Relaxed point defects in Bi2Ge3O9 (P63/m)

Each is one defect in a periodic cell, named by the atoms that it adds and removes. Nearby atoms may have rearranged, and its site needn't be the most stable one. Unless it was free, the lattice is the bulk crystal's, which may come from another functional.

Ga in place of one Ge atom (Bi12GaGe17O54, charge -1), loosely relaxed in r2SCAN:
84
Lattice="0 0 9.9035 10.5022 6.0635 0 0 12.1269 0" pbc="T T T"
Bi 0.013 4.019 0.296
Bi 3.482 9.932 0.329
Bi 7.028 16.16 0.309
O 5.526 14.291 0.816
O 2.614 3.722 0.872
O 6.001 9.606 0.9
O 9.531 12.58 0.926
O 6.22 6.509 1.013
O 1.678 8.11 0.999
O 9.516 15.531 1.02
O 8.602 8.322 1.079
O 3.439 13.194 1.653
O 0.515 1.757 2.218
O 1.296 10.995 2.156
O 8.947 5.695 2.314
Ge 9.304 7.425 2.417
O 3.954 7.656 2.392
Ge 6.495 10.301 2.446
Ge 5.376 13.386 2.364
Ge 10.143 16.479 2.374
Ge 2.961 4.26 2.508
Ge 5.282 6.489 2.491
Ge 2.186 7.361 2.5
O 8.165 10.879 2.539
Ge 8.644 12.618 2.457
O 4.647 4.811 2.589
O 5.295 11.61 2.614
Ga 1.9 12.731 2.577
O 7.244 13.662 2.611
O 1.817 5.64 2.657
O 6.067 9.278 3.795
O 9.762 12.683 3.817
O 2.402 3.299 3.862
O 6.253 6.436 3.949
O 1.764 8.266 3.935
O 5.026 14.27 3.858
O 9.643 15.722 3.895
O 8.874 8.09 3.999
O 2.495 12.455 4.279
Bi 10.446 10.097 4.638
Bi 6.984 16.087 4.604
Bi 3.454 10.254 4.681
Bi 7.073 8.006 5.201
Bi 10.484 14.197 5.173
Bi 3.42 14.078 5.29
O 7.836 5.526 5.865
O 8.628 10.062 5.861
O 7.957 14.6 5.862
O 0.902 2.677 6.04
O 0.673 5.602 5.954
O 1.751 10 5.97
O 4.339 11.741 5.998
O 5.413 3.809 6.071
O 4.488 8.869 6.075
O 5.14 6.477 7.222
O 3.033 4.444 7.306
O 2.309 7.281 7.322
Ge 4.801 4.751 7.41
Ge 1.687 5.6 7.382
Ge 8.687 5.572 7.394
O 9.295 7.262 7.407
Ge 3.984 7.846 7.385
Ge 8.278 10.792 7.419
O 1.62 12.524 7.447
Ge 7.484 13.899 7.404
Ge 0.467 1.772 7.475
Ge 1.278 10.788 7.459
Ge 5.187 11.658 7.531
O 8.632 12.525 7.507
O 10.017 16.535 7.489
O 6.519 10.493 7.609
O 5.813 13.344 7.599
O 7.661 5.603 8.812
O 8.888 9.878 8.777
O 7.988 14.84 8.792
O 0.799 5.585 8.893
O 1.77 9.913 8.892
O 4.16 11.572 8.946
O 0.963 2.528 8.975
O 5.174 4.038 8.975
O 4.41 8.455 8.987
Bi 6.966 8.072 9.605
Bi 10.431 14.098 9.593
Bi 3.644 2.174 9.664

Ga in place of one Ge atom (Bi12GaGe17O54, charge +1), loosely relaxed in r2SCAN:
84
Lattice="0 0 9.9035 10.5022 6.0635 0 0 12.1269 0" pbc="T T T"
Bi 3.492 10.017 0.294
Bi 10.474 10.179 0.29
Bi 7.213 4.169 0.383
O 6.092 9.836 0.7
O 2.589 3.868 0.846
O 1.717 7.952 0.948
O 9.524 12.488 0.875
O 6.306 6.659 1.067
O 8.642 8.485 1.102
O 9.509 15.447 1.143
O 1.862 11.781 1.477
O 4.014 13.666 1.594
O 9.195 5.812 2.027
O 7.009 13.522 1.952
O 0.609 2.072 2.201
Ge 8.541 12.627 2.33
Ge 9.448 7.541 2.36
Ge 6.548 10.157 2.358
Ge 10.153 16.484 2.425
Ge 3.103 4.35 2.482
O 4.754 4.945 2.475
Ge 2.185 7.36 2.53
O 3.936 7.721 2.515
O 1.452 10.734 2.453
Ge 5.393 6.705 2.573
Ge 5.394 13.13 2.641
Ga 2.246 13.379 2.568
O 8.116 10.911 2.67
O 1.902 5.627 2.864
O 5.29 11.36 2.871
O 6.29 8.689 3.285
O 2.735 3.016 3.587
O 1.602 8.377 3.832
O 9.485 12.954 3.757
O 9.031 7.981 4.031
O 9.576 15.954 4.006
O 6.241 6.295 4.079
O 2.786 12.52 4.1
O 5.393 14 4.167
Bi 3.373 10.222 4.619
Bi 6.963 4.058 4.685
Bi 10.443 10.073 4.661
Bi 7.159 7.913 5.165
Bi 10.389 14.305 5.167
Bi 3.614 13.94 5.415
O 8.639 10.103 5.823
O 7.827 5.634 5.945
O 4.542 8.725 5.853
O 1.7 10.043 5.937
O 0.978 2.658 5.987
O 0.74 5.563 5.957
O 7.996 14.796 6.025
O 5.348 3.882 6.111
O 4.248 11.698 6.081
O 2.412 7.278 7.267
Ge 4.077 7.881 7.311
Ge 1.723 5.641 7.401
Ge 8.76 5.625 7.425
O 5.235 6.492 7.391
Ge 8.285 10.845 7.38
Ge 0.542 1.804 7.452
Ge 4.847 4.784 7.52
O 9.366 7.311 7.463
Ge 1.311 10.807 7.465
O 1.678 12.544 7.451
O 8.634 12.577 7.489
O 5.794 13.391 7.541
Ge 7.482 13.951 7.474
O 10.046 16.56 7.524
O 3.069 4.444 7.6
O 6.529 10.543 7.569
Ge 5.182 11.688 7.582
O 8.938 9.898 8.7
O 4.512 8.676 8.816
O 1.106 2.633 8.915
O 7.749 5.625 8.866
O 0.777 5.696 8.877
O 1.802 9.885 8.863
O 7.95 14.79 8.943
O 4.164 11.705 9.007
O 5.249 3.958 9.062
Bi 3.463 2.498 9.425
Bi 7.008 8.172 9.563
Bi 10.477 14.047 9.587

One interstitial H atom (Bi8Ge12HO36, net moment 1 μB), relaxed in r2SCAN with the lattice free:
57
Lattice="-3.4774 -6.0766 -0.0005 -7.0145 0.0348 0.0292 0.0838 -0.0474 -19.8912" pbc="T T T"
Bi -3.37 -2.132 -19.65
O -7.749 -5.752 -18.98
O -7.828 -2.695 -18.878
O -5.203 -4.046 -18.822
Ge -8.58 -5.757 -17.46
O -1.521 -0.507 -17.466
Ge -4.658 -4.869 -17.405
O -2.888 -4.641 -17.419
Ge -7.41 -1.848 -17.429
O -5.739 -1.331 -17.317
O -7.474 -5.627 -16.137
O -7.912 -2.671 -15.974
O -5.053 -4.046 -15.904
Bi -3.216 -2.442 -15.637
Bi -6.927 -4.251 -14.649
O -2.398 -4 -14.19
O -2.877 -0.316 -13.786
H -4.196 -1.112 -13.611
O -5.048 -1.648 -13.54
Ge -3.016 -4.162 -12.555
O -4.7 -4.682 -12.48
O -7.544 -1.389 -12.458
Ge -1.856 -0.282 -12.389
Ge -5.858 -1.062 -12.106
O -9.023 -5.428 -11.836
O -2.725 -2.843 -11.486
O -2.686 -0.233 -10.848
O -5.446 -1.931 -10.667
Bi -6.929 -4.039 -10.137
Bi -3.499 -1.896 -9.713
O -5.194 -3.996 -8.918
O -7.719 -5.61 -8.843
O -7.994 -2.659 -8.843
O -1.627 -0.45 -7.455
Ge -8.7 -5.662 -7.41
Ge -4.741 -4.809 -7.449
O -2.992 -4.531 -7.422
Ge -7.516 -1.792 -7.421
O -5.848 -1.246 -7.449
O -5.267 -3.992 -6.013
O -7.77 -5.645 -5.947
O -7.929 -2.604 -5.943
Bi -3.466 -2.079 -5.212
Bi -6.976 -4.081 -4.702
O -2.507 -3.544 -3.954
O -5.2 -2.17 -3.937
O -2.698 -0.541 -3.93
O -8.818 -5.719 -2.475
O -4.599 -4.925 -2.499
Ge -2.935 -4.381 -2.497
O -7.444 -1.647 -2.476
Ge -5.691 -1.364 -2.48
Ge -1.736 -0.512 -2.489
O -2.487 -3.553 -1.039
O -5.196 -2.191 -1.037
O -2.659 -0.526 -1.02
Bi -6.978 -4.109 -0.277
